Relaxed structures from a DFT study of the reaction OH* + CF3COOH → O2CCF3* + H2O (surface group's replacement) on hydroxylated monoclinic ZrO2(-111), with 4.5 bridging OH per nm²

They can include metastable forms and reference structures, such as a clean host or a free molecule. Learned potentials proposed many of the starting structures, and made any amorphous part.

A slab (C2F3H13O80Zr36), relaxed in r2SCAN+rVV10 with the first 45 atoms held:
134
Lattice="11.9703 0 0 -4.9808 11.1149 0 0 0 30" pbc="T T F"
H 0.136 2.003 6.001
H 6.455 5.707 6.001
H 0.808 9.414 6
H 7.439 2.711 6.131
H 1.79 6.416 6.131
H -3.862 10.115 6.135
O -0.314 2.757 6.399
O 6.005 6.461 6.4
O 0.357 10.167 6.4
O 7.946 3.331 6.665
O 2.297 7.037 6.664
O -3.355 10.739 6.665
O 10.665 0.424 7.316
O 5.014 4.129 7.315
O -0.636 7.834 7.316
O 4.149 0.677 7.63
O 8.146 0.699 7.563
Zr 9.684 2.355 7.648
O -1.501 4.382 7.631
O 2.496 4.404 7.561
Zr 4.033 6.059 7.648
O -3.155 8.109 7.562
O 4.819 8.087 7.63
Zr -1.617 9.764 7.648
Zr 3.741 2.632 8.046
Zr -1.91 6.337 8.046
Zr 4.411 10.042 8.046
Zr 6.226 0.108 8.101
Zr 0.575 3.813 8.1
Zr 6.894 7.518 8.101
O 1.751 2.014 8.175
O 8.07 5.719 8.178
O 2.42 9.424 8.178
Zr 0.501 0.4 8.405
Zr 6.821 4.106 8.405
Zr 1.17 7.811 8.405
O 5.89 2.14 8.743
O 0.24 5.845 8.743
O 6.559 9.55 8.743
O -0.659 2.231 9.026
O 5.661 5.936 9.027
O 0.01 9.641 9.027
O 8.57 3.07 9.241
O 2.919 6.775 9.241
O -2.731 10.48 9.241
O 3.787 2.987 9.998
O -1.849 6.722 9.988
O 4.46 10.421 9.981
O 6.675 0.199 10.315
O 1.039 3.892 10.331
O 7.349 7.59 10.305
O 0.246 0.322 10.54
O 6.561 4.016 10.545
O 0.911 7.722 10.543
Zr 5.555 2.03 10.848
Zr 6.231 9.436 10.838
Zr -0.09 5.739 10.856
O -1.399 4.176 11.027
O 4.922 7.872 11.045
O 4.244 0.459 11.068
Zr -0.279 2.337 11.174
Zr 6.041 6.034 11.169
Zr 0.395 9.744 11.156
Zr 8.62 3.562 11.258
Zr 2.973 7.244 11.25
Zr -2.693 10.947 11.285
O 9.736 1.742 11.399
O 4.08 5.417 11.393
O -1.55 9.141 11.436
Zr 8.428 0.173 11.574
Zr 2.771 3.853 11.607
Zr -2.879 7.574 11.576
O 1.774 1.844 11.926
O 8.108 5.582 11.882
O 2.47 9.274 11.857
O 7.302 1.999 12.116
O 1.65 5.699 12.123
O -4.009 9.397 12.069
O -1.094 6.624 12.449
O 5.237 10.373 12.409
O 4.556 2.898 12.455
O -0.236 2.796 13.203
O 6.07 6.432 13.189
O 0.496 10.228 13.186
O 8.985 3.663 13.398
O 3.333 7.352 13.392
O -2.388 11.025 13.508
O 8.097 0.032 13.675
O 2.424 3.74 13.7
O -3.192 7.457 13.674
Zr 7.828 5.478 14.031
Zr 2.238 9.153 13.985
Zr 1.491 1.766 14.073
Zr 7.8 2.085 14.328
O 6.599 3.862 14.346
Zr 2.094 5.773 14.345
O 0.933 7.602 14.32
Zr 4.596 3.256 14.398
Zr -1.072 7.006 14.394
Zr -3.594 9.397 14.419
Zr 5.248 10.648 14.359
O 0.284 0.129 14.56
O 6.358 8.821 14.557
Zr -0.608 10.999 14.715
O 9.828 1.511 14.784
Zr -1.353 3.577 14.789
O 0.151 5.207 14.785
O 4.177 5.194 14.791
Zr 4.963 7.232 14.777
O 5.867 1.449 14.85
O -1.461 9.019 14.867
O 3.325 1.734 15.074
O -2.336 5.498 15.111
O 3.963 9.186 15.15
O 6.749 6.36 15.748
O 0.357 2.632 15.775
O 1.152 9.92 15.794
O 8.713 3.151 16.04
O 3.022 6.83 16.027
H 7.316 7.027 16.171
H 1.654 10.598 16.262
H 0.153 1.912 16.382
H 8.27 3.905 16.449
H 2.592 7.59 16.432
O -3.598 9.026 16.426
H 0.339 9.209 16.783
H 7.564 9.195 16.917
O -1.258 10.876 16.928
O -0.329 8.928 17.548
C -1.186 9.882 17.648
F -3.14 10.573 18.817
C -2.076 9.78 18.901
F -2.472 8.535 19.141
F -1.336 10.193 19.951

A slab (C2F3H13O80Zr36), relaxed in r2SCAN+rVV10 with the first 45 atoms held:
134
Lattice="11.9703 0 0 -4.9808 11.1149 0 0 0 30" pbc="T T F"
H 0.136 2.003 6.001
H 6.455 5.707 6.001
H 0.808 9.414 6
H 7.439 2.711 6.131
H 1.79 6.416 6.131
H -3.862 10.115 6.135
O -0.314 2.757 6.399
O 6.005 6.461 6.4
O 0.357 10.167 6.4
O 7.946 3.331 6.665
O 2.297 7.037 6.664
O -3.355 10.739 6.665
O 10.665 0.424 7.316
O 5.014 4.129 7.315
O -0.636 7.834 7.316
O 4.149 0.677 7.63
O 8.146 0.699 7.563
Zr 9.684 2.355 7.648
O -1.501 4.382 7.631
O 2.496 4.404 7.561
Zr 4.033 6.059 7.648
O -3.155 8.109 7.562
O 4.819 8.087 7.63
Zr -1.617 9.764 7.648
Zr 3.741 2.632 8.046
Zr -1.91 6.337 8.046
Zr 4.411 10.042 8.046
Zr 6.226 0.108 8.101
Zr 0.575 3.813 8.1
Zr 6.894 7.518 8.101
O 1.751 2.014 8.175
O 8.07 5.719 8.178
O 2.42 9.424 8.178
Zr 0.501 0.4 8.405
Zr 6.821 4.106 8.405
Zr 1.17 7.811 8.405
O 5.89 2.14 8.743
O 0.24 5.845 8.743
O 6.559 9.55 8.743
O -0.659 2.231 9.026
O 5.661 5.936 9.027
O 0.01 9.641 9.027
O 8.57 3.07 9.241
O 2.919 6.775 9.241
O -2.731 10.48 9.241
O 3.787 2.989 9.997
O -1.848 6.722 9.99
O 4.461 10.424 9.98
O 6.675 0.2 10.313
O 1.038 3.892 10.332
O 7.351 7.59 10.305
O 0.246 0.321 10.541
O 6.561 4.017 10.545
O 0.911 7.722 10.543
Zr 5.555 2.03 10.846
Zr 6.232 9.437 10.839
Zr -0.09 5.739 10.856
O -1.398 4.174 11.027
O 4.922 7.871 11.037
O 4.243 0.459 11.063
Zr -0.279 2.336 11.177
Zr 6.041 6.035 11.169
Zr 2.974 7.246 11.248
Zr 0.395 9.745 11.157
Zr 8.621 3.564 11.258
Zr -2.692 10.947 11.285
O 9.736 1.741 11.4
O 4.08 5.418 11.396
O -1.548 9.139 11.438
Zr 8.428 0.173 11.572
Zr 2.771 3.853 11.605
Zr -2.878 7.572 11.578
O 1.774 1.844 11.927
O 8.108 5.585 11.881
O 2.47 9.276 11.852
O 7.302 2.001 12.113
O 1.65 5.702 12.122
O -4.006 9.395 12.067
O 5.225 10.361 12.408
O 4.552 2.895 12.453
O -1.093 6.615 12.455
O -0.242 2.794 13.212
O 6.073 6.439 13.189
O 0.499 10.236 13.186
O 8.983 3.667 13.394
O 3.343 7.359 13.388
O -2.367 11.026 13.509
O 8.094 0.036 13.673
O 2.425 3.748 13.698
O -3.189 7.458 13.679
Zr 7.831 5.478 14.029
Zr 2.244 9.159 13.98
Zr 1.489 1.758 14.072
Zr 7.796 2.089 14.32
O 6.595 3.867 14.336
Zr 2.1 5.783 14.333
O 0.936 7.608 14.293
Zr 4.592 3.261 14.394
Zr -1.064 7.009 14.399
Zr -3.591 9.401 14.414
Zr 5.249 10.657 14.357
O 0.278 0.128 14.474
O 6.361 8.825 14.569
Zr -0.604 11.003 14.719
O 5.859 1.456 14.847
O 9.825 1.523 14.765
Zr -1.355 3.567 14.8
O 0.172 5.227 14.847
O 4.176 5.198 14.798
Zr 4.967 7.239 14.777
O -1.454 9.017 14.87
O 3.314 1.748 15.09
O -2.326 5.487 15.105
O 3.965 9.189 15.148
O 6.752 6.358 15.749
O 0.363 2.611 15.771
O 1.16 9.917 15.79
O 8.7 3.15 16.035
O 3.014 6.837 16.024
H 7.311 7.026 16.179
H 1.667 10.587 16.265
H 0.867 3.128 16.406
H 8.255 3.901 16.445
H 2.586 7.602 16.424
O -3.591 9.079 16.424
H 0.348 9.203 16.776
H 7.577 9.272 16.917
O -1.23 10.882 16.937
O -0.318 8.922 17.542
C -1.165 9.883 17.652
F -3.102 10.588 18.839
C -2.05 9.782 18.909
F -2.46 8.538 19.137
F -1.298 10.172 19.959

A slab (C2F3H13O80Zr36), relaxed in r2SCAN+rVV10 with the first 45 atoms held:
134
Lattice="11.9703 0 0 -4.9808 11.1149 0 0 0 30" pbc="T T F"
H 0.136 2.003 6.001
H 6.455 5.707 6.001
H 0.808 9.414 6
H 7.439 2.711 6.131
H 1.79 6.416 6.131
H -3.862 10.115 6.135
O -0.314 2.757 6.399
O 6.005 6.461 6.4
O 0.357 10.167 6.4
O 7.946 3.331 6.665
O 2.297 7.037 6.664
O -3.355 10.739 6.665
O 10.665 0.424 7.316
O 5.014 4.129 7.315
O -0.636 7.834 7.316
O 4.149 0.677 7.63
O 8.146 0.699 7.563
Zr 9.684 2.355 7.648
O -1.501 4.382 7.631
O 2.496 4.404 7.561
Zr 4.033 6.059 7.648
O -3.155 8.109 7.562
O 4.819 8.087 7.63
Zr -1.617 9.764 7.648
Zr 3.741 2.632 8.046
Zr -1.91 6.337 8.046
Zr 4.411 10.042 8.046
Zr 6.226 0.108 8.101
Zr 0.575 3.813 8.1
Zr 6.894 7.518 8.101
O 1.751 2.014 8.175
O 8.07 5.719 8.178
O 2.42 9.424 8.178
Zr 0.501 0.4 8.405
Zr 6.821 4.106 8.405
Zr 1.17 7.811 8.405
O 5.89 2.14 8.743
O 0.24 5.845 8.743
O 6.559 9.55 8.743
O -0.659 2.231 9.026
O 5.661 5.936 9.027
O 0.01 9.641 9.027
O 8.57 3.07 9.241
O 2.919 6.775 9.241
O -2.731 10.48 9.241
O 3.789 2.998 9.989
O -1.859 6.716 9.996
O 4.471 10.413 9.99
O 6.682 0.19 10.315
O 1.026 3.911 10.322
O 7.365 7.606 10.331
O 0.237 0.307 10.545
O 6.558 4.014 10.546
O 0.913 7.729 10.543
Zr 5.558 2.027 10.843
Zr -0.11 5.753 10.866
Zr 6.245 9.432 10.855
O 4.246 0.461 11.05
O -1.409 4.169 11.033
O 4.926 7.869 11.024
Zr -0.286 2.345 11.159
Zr 6.049 6.043 11.172
Zr 2.98 7.237 11.237
Zr 0.384 9.749 11.166
Zr 8.612 3.553 11.266
Zr -2.7 10.958 11.263
O 9.736 1.723 11.401
O 4.09 5.419 11.399
O -1.557 9.15 11.403
Zr 8.436 0.164 11.576
Zr 2.761 3.863 11.583
Zr -2.857 7.572 11.628
O 1.75 1.883 11.874
O 8.098 5.568 11.889
O 2.482 9.263 11.851
O 7.293 1.979 12.113
O 1.651 5.717 12.118
O -3.992 9.402 12.147
O 4.529 2.874 12.441
O 5.227 10.309 12.448
O -1.088 6.613 12.472
O -0.26 2.787 13.203
O 6.072 6.488 13.195
O 0.53 10.224 13.21
O 2.607 0.017 13.39
O 8.964 3.621 13.397
O 3.339 7.364 13.386
O 8.094 0.019 13.683
O 2.411 3.76 13.67
O -3.228 7.421 13.704
Zr 2.257 9.142 13.928
Zr 1.469 1.796 14.027
Zr 7.828 5.462 14.03
Zr 7.758 2.052 14.334
O 6.577 3.834 14.296
Zr 2.099 5.79 14.331
O 0.29 0.131 14.428
Zr 4.584 3.272 14.372
O 0.958 7.629 14.397
Zr -3.535 9.435 14.445
Zr 5.271 10.644 14.394
Zr -1.073 6.976 14.475
O -1.444 9.016 14.515
Zr -0.752 11.043 14.652
O 9.824 1.493 14.791
Zr -1.381 3.529 14.797
O 0.185 5.193 14.833
O 4.171 5.202 14.763
Zr 4.983 7.228 14.805
O 6.444 8.847 14.803
O 5.819 1.413 14.861
O 3.283 1.817 15.104
O -2.342 5.413 15.094
O 3.948 9.169 15.143
O 0.364 2.596 15.776
O 6.694 6.249 15.755
O 8.639 3.1 16.042
O 3.062 6.801 16.045
O 0.77 9.842 16.077
O -2.396 10.588 16.057
H 7.267 6.874 16.228
H 0.866 3.24 16.286
H 8.183 3.851 16.439
H 2.636 7.564 16.448
H 0.273 9.054 16.396
H 2.185 0.232 16.497
O -3.247 8.073 16.462
O -1.058 7.642 16.732
H 1.112 10.313 16.847
C -2.172 8.099 17.095
C -2.172 8.736 18.505
F -3.248 9.481 18.736
F -1.08 9.513 18.673
F -2.124 7.771 19.439

A slab (C2F3H13O80Zr36), relaxed in r2SCAN+rVV10 with the first 45 atoms held:
134
Lattice="11.9703 0 0 -4.9808 11.1149 0 0 0 30" pbc="T T F"
H 0.136 2.003 6.001
H 6.455 5.707 6.001
H 0.808 9.414 6
H 7.439 2.71 6.131
H 1.79 6.416 6.131
H -3.862 10.115 6.135
O -0.314 2.757 6.399
O 6.005 6.461 6.4
O 0.357 10.167 6.4
O 7.946 3.331 6.665
O 2.297 7.037 6.664
O -3.355 10.739 6.665
O 10.665 0.424 7.316
O 5.014 4.129 7.315
O -0.636 7.834 7.316
O 4.15 0.677 7.63
O 8.146 0.699 7.563
Zr 9.684 2.355 7.648
O -1.501 4.382 7.631
O 2.496 4.404 7.561
Zr 4.033 6.059 7.648
O -3.154 8.109 7.562
O 4.819 8.087 7.63
Zr -1.617 9.764 7.648
Zr 3.741 2.632 8.046
Zr -1.91 6.337 8.046
Zr 4.411 10.042 8.046
Zr 6.226 0.108 8.101
Zr 0.575 3.813 8.1
Zr 6.894 7.518 8.101
O 1.75 2.014 8.175
O 8.07 5.719 8.178
O 2.42 9.424 8.178
Zr 0.501 0.4 8.405
Zr 6.821 4.106 8.405
Zr 1.17 7.811 8.405
O 5.89 2.14 8.743
O 0.24 5.845 8.743
O 6.559 9.55 8.743
O -0.659 2.231 9.026
O 5.661 5.936 9.027
O 0.01 9.641 9.027
O 8.57 3.07 9.241
O 2.919 6.775 9.241
O -2.731 10.48 9.24
O 3.796 3.008 9.987
O -1.856 6.72 9.999
O 4.469 10.417 9.988
O 6.685 0.191 10.316
O 1.029 3.91 10.323
O 7.365 7.606 10.329
O 0.238 0.309 10.544
O 6.564 4.02 10.548
O 0.912 7.729 10.544
Zr 5.563 2.029 10.842
Zr 6.238 9.433 10.846
Zr -0.107 5.753 10.874
O 4.247 0.463 11.018
O -1.409 4.171 11.023
O 4.921 7.87 11.01
Zr -0.283 2.345 11.162
Zr 6.047 6.049 11.173
Zr 2.976 7.246 11.243
Zr 0.382 9.751 11.171
Zr -2.688 10.97 11.249
Zr 8.617 3.553 11.265
O 9.74 1.721 11.407
O 4.096 5.425 11.407
O -1.561 9.149 11.416
Zr 8.431 0.161 11.578
Zr 2.77 3.865 11.579
Zr -2.847 7.56 11.626
O 1.765 1.882 11.868
O 8.103 5.577 11.895
O 2.459 9.274 11.865
O 7.297 1.983 12.11
O 1.658 5.711 12.113
O -3.991 9.402 12.127
O 4.535 2.868 12.439
O 5.204 10.281 12.442
O -1.089 6.616 12.484
O -0.243 2.815 13.191
O 6.091 6.532 13.198
O 0.474 10.232 13.212
O 8.978 3.631 13.389
O 3.342 7.368 13.385
O -2.328 11.114 13.376
O 8.087 0.029 13.689
O 2.433 3.748 13.672
O -3.217 7.449 13.736
Zr 1.494 1.801 14.017
Zr 7.84 5.466 14.026
Zr 2.235 9.154 13.958
O 0.256 0.172 14.251
Zr 7.764 2.069 14.328
O 6.582 3.852 14.269
Zr 2.107 5.784 14.321
Zr -3.561 9.494 14.321
Zr 4.594 3.255 14.373
O 0.959 7.617 14.36
Zr 5.261 10.662 14.382
Zr -1.06 6.98 14.511
O 4.193 5.205 14.732
O -1.47 8.994 14.694
Zr -0.756 10.989 14.721
O 9.827 1.5 14.785
Zr -1.358 3.542 14.785
O 0.195 5.164 14.784
Zr 4.971 7.232 14.8
O 5.833 1.439 14.878
O 6.497 8.896 14.877
O 3.297 1.78 15.114
O -2.346 5.421 15.086
O 3.973 9.158 15.121
O 0.371 2.562 15.761
O 6.697 6.245 15.765
O 1.039 10.013 15.903
O 8.642 3.111 16.032
O 3.07 6.784 16.033
O -2.647 10.554 16.016
H 0.859 3.157 16.342
H 7.211 6.822 16.34
H 1.515 10.746 16.316
H 1.882 0.178 16.439
H 8.194 3.857 16.446
H 2.639 7.495 16.522
H 0.936 9.214 16.637
O -0.749 7.091 16.753
C 0.172 7.3 17.556
O 0.993 8.246 17.59
F 0.545 5.017 18.067
C 0.327 6.216 18.654
F -0.798 6.113 19.372
F 1.338 6.453 19.483

A slab (C2F3H11O79Zr36), relaxed in r2SCAN+rVV10 with the first 45 atoms held:
131
Lattice="11.9703 0 0 -4.9808 11.1149 0 0 0 30" pbc="T T F"
H 0.136 2.003 6.001
H 6.455 5.707 6.001
H 0.808 9.414 6
H 7.439 2.711 6.131
H 1.79 6.416 6.131
H -3.862 10.115 6.135
O -0.314 2.757 6.399
O 6.005 6.461 6.4
O 0.357 10.167 6.4
O 7.946 3.331 6.665
O 2.297 7.037 6.664
O -3.355 10.739 6.665
O 10.665 0.424 7.316
O 5.014 4.129 7.315
O -0.636 7.834 7.316
O 4.149 0.677 7.63
O 8.146 0.699 7.563
Zr 9.684 2.355 7.648
O -1.501 4.382 7.631
O 2.496 4.404 7.561
Zr 4.033 6.059 7.648
O -3.155 8.109 7.562
O 4.819 8.087 7.63
Zr -1.617 9.764 7.648
Zr 3.741 2.632 8.046
Zr -1.91 6.337 8.046
Zr 4.411 10.042 8.046
Zr 6.226 0.108 8.101
Zr 0.575 3.813 8.1
Zr 6.894 7.518 8.101
O 1.751 2.014 8.175
O 8.07 5.719 8.178
O 2.42 9.424 8.178
Zr 0.501 0.4 8.405
Zr 6.821 4.106 8.405
Zr 1.17 7.811 8.405
O 5.89 2.14 8.743
O 0.24 5.845 8.743
O 6.559 9.55 8.743
O -0.659 2.231 9.026
O 5.661 5.936 9.027
O 0.01 9.641 9.027
O 8.57 3.07 9.241
O 2.919 6.775 9.241
O -2.731 10.48 9.241
O 3.793 3.002 9.992
O -1.849 6.722 9.985
O 4.47 10.43 9.981
O 6.678 0.198 10.316
O 1.036 3.895 10.321
O 7.353 7.604 10.311
O 0.248 0.317 10.546
O 6.56 4.019 10.543
O 0.907 7.722 10.544
Zr 5.56 2.036 10.847
Zr 6.226 9.441 10.838
Zr -0.089 5.735 10.852
O 4.247 0.463 11.044
O -1.406 4.172 11.006
O 4.917 7.871 11.012
Zr -0.28 2.34 11.177
Zr 6.035 6.043 11.17
Zr 0.394 9.744 11.165
Zr 8.62 3.56 11.259
Zr 2.968 7.256 11.258
Zr -2.678 10.966 11.277
O 9.745 1.731 11.424
O 4.089 5.426 11.409
O -1.557 9.141 11.435
Zr 8.424 0.163 11.576
Zr 2.773 3.863 11.593
Zr -2.876 7.565 11.568
O 1.781 1.863 11.905
O 8.096 5.581 11.88
O 2.461 9.282 11.86
O 7.305 2.001 12.109
O 1.649 5.698 12.111
O -4 9.405 12.1
O 4.546 2.895 12.446
O -1.117 6.602 12.442
O 5.201 10.293 12.421
O -0.218 2.87 13.192
O 6.087 6.518 13.195
O 0.47 10.214 13.192
O 8.998 3.67 13.396
O 3.339 7.356 13.391
O -2.322 11.052 13.482
O 8.103 0.048 13.672
O 2.441 3.757 13.691
O -3.212 7.468 13.666
Zr 1.515 1.79 14.048
Zr 7.834 5.486 14.026
Zr 2.225 9.172 14.01
O 0.25 0.176 14.219
O 0.917 7.593 14.24
Zr 7.792 2.092 14.324
O 6.592 3.88 14.277
Zr 2.087 5.787 14.338
Zr -3.577 9.469 14.287
Zr 4.59 3.271 14.388
Zr -1.076 7.014 14.384
Zr 5.257 10.67 14.36
O 5.855 1.493 14.83
O 9.835 1.516 14.797
Zr -1.343 3.582 14.78
O 0.152 5.216 14.814
O 4.179 5.221 14.799
Zr 4.96 7.243 14.786
O 6.473 8.878 14.784
Zr -0.565 11.004 14.778
O -1.566 8.981 14.908
O 3.327 1.746 15.092
O -2.342 5.51 15.115
O 3.995 9.17 15.119
O 1.141 9.95 15.709
O 0.365 2.59 15.752
O 6.707 6.279 15.761
O 8.68 3.162 16.026
O 2.977 6.853 16.017
H 7.214 6.873 16.325
H 0.187 1.916 16.416
H 8.227 3.907 16.436
H 2.524 7.598 16.428
O -3.402 10.32 16.382
H 1.565 10.385 16.453
O -1.28 10.855 16.916
C -2.467 10.6 17.174
C -2.905 10.666 18.655
F 1.151 0.519 18.801
F -3.464 9.505 19.028
F -1.895 10.928 19.477

A slab (C2F3H11O79Zr36), relaxed in r2SCAN+rVV10 with the first 45 atoms held:
131
Lattice="11.9703 0 0 -4.9808 11.1149 0 0 0 30" pbc="T T F"
H 0.136 2.003 6.001
H 6.455 5.707 6.001
H 0.808 9.414 6
H 7.439 2.711 6.131
H 1.79 6.416 6.131
H -3.862 10.115 6.135
O -0.314 2.757 6.399
O 6.005 6.461 6.4
O 0.357 10.167 6.4
O 7.946 3.331 6.665
O 2.297 7.037 6.664
O -3.355 10.739 6.665
O 10.665 0.424 7.316
O 5.014 4.129 7.315
O -0.636 7.834 7.316
O 4.149 0.677 7.63
O 8.146 0.699 7.563
Zr 9.684 2.355 7.648
O -1.501 4.382 7.631
O 2.496 4.404 7.561
Zr 4.033 6.059 7.648
O -3.155 8.109 7.562
O 4.819 8.087 7.63
Zr -1.617 9.764 7.648
Zr 3.741 2.632 8.046
Zr -1.91 6.337 8.046
Zr 4.411 10.042 8.046
Zr 6.226 0.108 8.101
Zr 0.575 3.813 8.1
Zr 6.894 7.518 8.101
O 1.751 2.014 8.175
O 8.07 5.719 8.178
O 2.42 9.424 8.178
Zr 0.501 0.4 8.405
Zr 6.821 4.106 8.405
Zr 1.17 7.811 8.405
O 5.89 2.14 8.743
O 0.24 5.845 8.743
O 6.559 9.55 8.743
O -0.659 2.231 9.026
O 5.661 5.936 9.027
O 0.01 9.641 9.027
O 8.57 3.07 9.241
O 2.919 6.775 9.241
O -2.731 10.48 9.241
O 3.792 3.001 9.992
O -1.849 6.722 9.985
O 4.469 10.429 9.982
O 6.678 0.198 10.316
O 1.036 3.895 10.321
O 7.353 7.604 10.312
O 0.247 0.317 10.546
O 6.56 4.019 10.543
O 0.907 7.722 10.545
Zr 5.56 2.035 10.847
Zr 6.227 9.441 10.838
Zr -0.089 5.735 10.852
O 4.247 0.462 11.044
O -1.406 4.173 11.006
O 4.917 7.871 11.014
Zr -0.28 2.34 11.176
Zr 6.035 6.042 11.17
Zr 0.395 9.744 11.165
Zr 8.62 3.56 11.258
Zr 2.968 7.256 11.258
Zr -2.678 10.966 11.277
O 9.745 1.731 11.422
O 4.088 5.426 11.409
O -1.558 9.141 11.435
Zr 8.424 0.164 11.576
Zr 2.773 3.862 11.593
Zr -2.876 7.565 11.568
O 1.781 1.863 11.905
O 8.096 5.581 11.879
O 2.461 9.282 11.86
O 7.305 2 12.11
O 1.65 5.698 12.111
O -4.001 9.406 12.101
O 4.546 2.895 12.446
O -1.117 6.602 12.442
O 5.204 10.297 12.422
O -0.219 2.867 13.191
O 6.086 6.515 13.195
O 0.47 10.214 13.192
O 8.997 3.67 13.395
O 3.339 7.356 13.391
O -2.325 11.052 13.483
O 8.103 0.047 13.673
O 2.44 3.756 13.692
O -3.212 7.467 13.665
Zr 1.515 1.79 14.048
Zr 7.834 5.485 14.026
Zr 2.224 9.172 14.011
O 0.252 0.175 14.237
O 0.917 7.592 14.24
Zr 7.792 2.091 14.324
O 6.592 3.879 14.278
Zr 2.087 5.786 14.338
Zr -3.577 9.467 14.289
Zr 4.59 3.27 14.388
Zr -1.076 7.013 14.384
Zr 5.256 10.669 14.361
O 5.855 1.493 14.831
O 9.835 1.516 14.797
Zr -1.343 3.582 14.78
O 0.152 5.215 14.813
O 4.179 5.22 14.798
Zr 4.96 7.242 14.786
O 6.47 8.875 14.778
Zr -0.566 11.004 14.778
O -1.564 8.981 14.904
O 3.327 1.746 15.093
O -2.342 5.51 15.115
O 3.994 9.17 15.12
O 1.14 9.95 15.708
O 0.362 2.591 15.753
O 6.707 6.278 15.761
O 8.682 3.161 16.026
O 2.977 6.853 16.017
H 7.214 6.87 16.327
H 0.167 1.9 16.396
H 8.23 3.908 16.436
H 2.524 7.597 16.429
O -3.398 10.278 16.397
H 1.561 10.379 16.457
O -1.278 10.836 16.915
C -2.452 10.535 17.184
C -2.845 10.473 18.678
F 1.117 0.201 18.922
F -3.258 9.231 18.987
F -1.84 10.791 19.486

A slab (C2F3H11O79Zr36), relaxed in r2SCAN+rVV10 with the first 45 atoms held:
131
Lattice="11.9703 0 0 -4.9808 11.1149 0 0 0 30" pbc="T T F"
H 0.136 2.003 6.001
H 6.455 5.707 6.001
H 0.808 9.414 6
H 7.439 2.711 6.131
H 1.79 6.416 6.131
H -3.862 10.115 6.135
O -0.314 2.757 6.399
O 6.005 6.461 6.4
O 0.357 10.167 6.4
O 7.946 3.331 6.665
O 2.297 7.037 6.664
O -3.355 10.739 6.665
O 10.665 0.424 7.316
O 5.014 4.129 7.315
O -0.636 7.834 7.316
O 4.149 0.677 7.63
O 8.146 0.699 7.563
Zr 9.684 2.355 7.648
O -1.501 4.382 7.631
O 2.496 4.404 7.561
Zr 4.033 6.059 7.648
O -3.155 8.109 7.562
O 4.819 8.087 7.63
Zr -1.617 9.764 7.648
Zr 3.741 2.632 8.046
Zr -1.91 6.337 8.046
Zr 4.411 10.042 8.046
Zr 6.226 0.108 8.101
Zr 0.575 3.813 8.1
Zr 6.894 7.518 8.101
O 1.751 2.014 8.175
O 8.07 5.719 8.178
O 2.42 9.424 8.178
Zr 0.501 0.4 8.405
Zr 6.821 4.106 8.405
Zr 1.17 7.811 8.405
O 5.89 2.14 8.743
O 0.24 5.845 8.743
O 6.559 9.55 8.743
O -0.659 2.231 9.026
O 5.661 5.936 9.027
O 0.01 9.641 9.027
O 8.57 3.07 9.241
O 2.919 6.775 9.241
O -2.731 10.48 9.241
O 3.793 3.002 9.991
O -1.848 6.722 9.985
O 4.47 10.43 9.982
O 6.678 0.199 10.316
O 1.036 3.895 10.322
O 7.353 7.604 10.312
O 0.247 0.317 10.547
O 6.559 4.019 10.543
O 0.908 7.723 10.544
Zr 5.559 2.035 10.846
Zr 6.226 9.442 10.839
Zr -0.089 5.735 10.851
O 4.246 0.462 11.042
O -1.404 4.171 11.008
O 4.917 7.872 11.01
Zr -0.281 2.338 11.178
Zr 6.034 6.043 11.169
Zr 0.395 9.744 11.167
Zr 8.62 3.561 11.258
Zr 2.969 7.259 11.257
Zr -2.677 10.964 11.277
O 9.744 1.731 11.42
O 4.088 5.427 11.41
O -1.556 9.139 11.437
Zr 8.425 0.163 11.577
Zr 2.772 3.862 11.591
Zr -2.875 7.563 11.568
O 1.781 1.862 11.906
O 8.096 5.582 11.876
O 2.462 9.283 11.858
O 7.304 2.001 12.108
O 1.649 5.7 12.109
O -3.997 9.403 12.097
O 4.543 2.893 12.444
O -1.117 6.595 12.445
O 5.2 10.294 12.425
O -0.227 2.857 13.199
O 6.086 6.515 13.194
O 0.472 10.221 13.192
O 8.993 3.675 13.392
O 3.346 7.362 13.389
O -2.315 11.051 13.487
O 8.1 0.049 13.674
O 2.439 3.761 13.689
O -3.211 7.463 13.667
Zr 1.511 1.783 14.046
Zr 7.836 5.485 14.023
Zr 2.228 9.178 14.01
O 0.253 0.17 14.2
O 0.919 7.597 14.219
Zr 7.788 2.095 14.317
O 6.587 3.882 14.273
Zr 2.092 5.795 14.328
Zr -3.576 9.462 14.287
Zr 4.586 3.275 14.384
Zr -1.069 7.014 14.386
Zr 5.261 10.678 14.365
O 5.845 1.497 14.828
O 9.833 1.53 14.771
Zr -1.347 3.576 14.789
O 4.176 5.224 14.804
Zr 4.964 7.25 14.784
O 6.47 8.875 14.772
Zr -0.567 11.008 14.779
O 0.168 5.231 14.863
O -1.556 8.976 14.897
O 3.313 1.762 15.105
O -2.335 5.5 15.11
O 3.996 9.176 15.121
O 0.365 2.572 15.748
O 1.138 9.95 15.709
O 6.71 6.28 15.759
O 8.672 3.159 16.021
O 2.971 6.859 16.016
H 7.216 6.875 16.323
H 0.857 3.01 16.447
H 8.217 3.902 16.434
H 2.52 7.606 16.424
O -3.414 10.228 16.396
H 1.562 10.377 16.457
O -1.307 10.845 16.901
C -2.479 10.532 17.175
C -2.879 10.563 18.668
F 1.338 0.531 18.897
F -3.595 9.477 18.994
F -1.822 10.622 19.475
